Relaxed crystal structures

SrMg15O16 (Im-3m), relaxed in r2SCAN:
{"group": "Im-3m", "cell": {"a": 8.574}, "sites": [["Sr", "2a", 0, 0, 0], ["Mg", "6b", 0, 0.5, 0.5], ["Mg", "24h", 0, 0.2548, 0.2548], ["O", "12e", 0.2697, 0, 0], ["O", "12d", 0.25, 0, 0.5], ["O", "8c", 0.25, 0.25, 0.25]]}

SrB12O19 (Pmn21), relaxed in r2SCAN:
{"group": "Pmn2_1", "cell": {"a": 26.588, "b": 4.495, "c": 4.172}, "sites": [["Sr", "2a", 0, 0.7955, 0.9881], ["B", "4b", 0.0495, 0.3358, 0.5104], ["B", "4b", 0.0998, 0.1955, 0.99], ["B", "4b", 0.1018, 0.8436, 0.4916], ["B", "4b", 0.15, 0.6729, -0.0071], ["B", "4b", 0.2014, 0.8364, 0.4946], ["B", "4b", 0.2492, 0.6736, 0.9938], ["O", "2a", 0, 0.256, 0.3948], ["O", "4b", 0.0606, 0.6473, 0.4315], ["O", "4b", 0.0532, 0.2775, 0.8475], ["O", "4b", 0.0885, 0.1357, 0.3437], ["O", "4b", 0.1116, 0.8814, 0.8445], ["O", "4b", 0.1409, 0.3774, 0.9367], ["O", "4b", 0.1509, 0.7542, 0.3455], ["O", "4b", 0.2129, 0.1276, 0.4278], ["O", "4b", 0.1995, 0.7604, 0.845], ["O", "4b", 0.2382, 0.6231, 0.344]]}

SrB4O7 (P21212), relaxed in r2SCAN:
{"group": "P2_12_12", "cell": {"a": 10.734, "b": 4.223, "c": 4.421}, "sites": [["Sr", "2b", 0, 0.5, 0.3032], ["B", "4c", 0.1217, 0.0772, 0.8295], ["B", "4c", 0.251, 0.55, 0.6791], ["O", "2a", 0, 0, 0.7135], ["O", "4c", 0.1381, -0.0026, 0.1451], ["O", "4c", 0.1387, 0.4152, 0.7829], ["O", "4c", 0.224, 0.9091, 0.6341]]}

SrB4O7 (C2), relaxed in r2SCAN:
{"group": "C2", "cell": {"a": 11.696, "b": 4.243, "c": 4.435, "beta": 112.88}, "sites": [["Sr", "2b", 0, 0.97, 0.5], ["B", "4c", 0.1216, 0.4902, 0.1947], ["B", "4c", 0.247, 0.9657, 0.1719], ["O", "2a", 0, 0.3708, 0], ["O", "4c", 0.1453, 0.4213, 0.5353], ["O", "4c", 0.1331, 0.8233, 0.1437], ["O", "4c", 0.2214, 0.3215, 0.102]]}
